Relaxed surfaces of Te12PbBi4Y3 (R3m)

Miller indices refer to the conventional cell with roughly a = 8.7 Å, c = 31.1 Å. A slab's termination, or an adsorbate's site, needn't be the most stable one. Unless it was free, the lattice is the bulk crystal's, which may come from another functional.

A (0001) slab with CH3 added as an adsorbate (Bi4CH3PbTe12Y3), relaxed in RPBE with the first 12 atoms held:
24
Lattice="8.7464 0 0 -4.3732 7.5746 0 0 0 22.8768" pbc="T T F"
Te 4.373 2.525 6.34
Te 0 2.566 6.326
Te -2.151 6.291 6.326
Te 2.151 6.291 6.326
Bi -2.159 3.803 8.041
Bi 2.159 3.803 8.041
Bi 0 7.543 8.041
Pb 0 0 8.224
Te 0 5.05 10.336
Te 2.188 1.263 10.357
Te 6.558 1.263 10.357
Te 4.373 5.048 10.357
Y 0 2.607 12.22
Y -2.116 6.271 12.22
Y 2.116 6.271 12.22
Bi 4.373 2.525 12.534
Te 0 0 13.851
Te -2.098 3.838 14.066
Te 2.098 3.838 14.066
Te 0 7.472 14.066
C 0 0 16.024
H 0.91 0.515 16.341
H 7.845 0.531 16.341
H 4.364 6.528 16.341

A (0001) slab with CH3 added as an adsorbate (Bi4CH3PbTe12Y3), relaxed in RPBE with the first 12 atoms held:
24
Lattice="8.7464 0 0 -4.3732 7.5746 0 0 0 22.8768" pbc="T T F"
Te -2.096 3.84 6.293
Te 2.096 3.84 6.293
Te 0 7.47 6.293
Te 0 0 6.374
Bi 4.373 2.525 7.769
Y 0 2.495 8.096
Y -2.213 6.327 8.096
Y 2.213 6.327 8.096
Te 2.188 1.263 10.02
Te 6.558 1.263 10.02
Te 0 5.05 10.041
Te 4.373 5.048 10.02
Pb 4.379 7.438 11.902
Bi -2.198 3.856 12.297
Bi 2.201 3.862 12.309
Bi -0.003 7.554 12.254
Te 4.376 2.531 14.001
Te -2.167 6.305 13.996
Te 2.17 6.31 13.999
Te -0.004 2.506 14.087
H 0.228 4.633 15.796
C -0.022 3.586 15.985
H -1.028 3.481 16.402
H 0.726 3.101 16.621
